Relaxed point defects in Se3V2Gd2O2 (R-3m)

Each is one defect in a periodic cell, named by the atoms that it adds and removes. Nearby atoms may have rearranged, and its site needn't be the most stable one. Unless it was free, the lattice is the bulk crystal's, which may come from another functional.

One V vacancy (Gd14O14Se21V13, net moment 3.3 μB), relaxed in r2SCAN:
62
Lattice="9.6923 3.3575 0 -1.9385 -10.0725 0 -5.8154 -21.2643 -12.7112" pbc="T T T"
Se -1.983 -27.948 -12.658
Se -3.857 -24.63 -12.709
Se 0.004 -24.604 -12.709
Se -1.949 -21.271 -12.707
Se 1.943 -21.322 -12.659
Se -5.76 -21.235 -12.661
V -5.815 -23.5 -11.29
V 0.008 -20.14 -11.288
V 1.946 -16.793 -11.29
V -3.878 -26.866 -11.25
V -1.933 -23.501 -11.239
V 1.95 -23.505 -11.247
V -3.877 -20.136 -11.248
Se -5.815 -25.734 -9.813
Se -3.876 -22.383 -9.819
Se 0.004 -22.379 -9.818
Se -1.928 -19.025 -9.813
Se 1.945 -19.026 -9.833
Se 0.008 -15.669 -9.819
Se 3.876 -15.675 -9.811
Gd -1.936 -21.26 -7.772
Gd -3.874 -17.91 -7.78
Gd 0.01 -17.905 -7.779
Gd 3.88 -17.907 -7.774
Gd -1.937 -14.546 -7.778
Gd 1.94 -14.55 -7.772
Gd 3.884 -11.19 -7.774
O -3.876 -20.146 -7.194
O 0.011 -20.14 -7.207
O -1.933 -16.786 -7.211
O 1.946 -16.79 -7.195
O -0.002 -13.426 -7.206
O 3.881 -13.435 -7.207
O 5.819 -10.068 -7.195
O -3.861 -17.902 -5.488
O -1.937 -14.56 -5.487
O 1.94 -14.55 -5.485
O 0.006 -11.188 -5.484
O 3.884 -11.193 -5.484
O 1.934 -7.825 -5.487
O 5.82 -7.833 -5.481
Gd -1.934 -16.787 -4.907
Gd -0.002 -13.424 -4.887
Gd 3.88 -13.437 -4.888
Gd -1.943 -10.079 -4.868
Gd 1.952 -10.068 -4.887
Gd 5.818 -10.061 -4.867
Gd 3.892 -6.719 -4.868
Se -1.893 -12.336 -2.904
Se 3.839 -8.975 -2.905
Se 0.007 -8.945 -2.852
Se 1.935 -5.596 -2.852
Se 5.822 -5.546 -2.904
Se 7.763 -2.243 -2.851
Se 1.944 -12.31 -2.836
V -0.057 -11.196 -1.455
V 3.918 -4.529 -1.456
V 5.847 -1.06 -1.452
V 2.004 -7.838 -1.444
V 7.723 -4.528 -1.446
V -0.023 -4.419 -1.443
Se 0.003 -6.714 -0.02
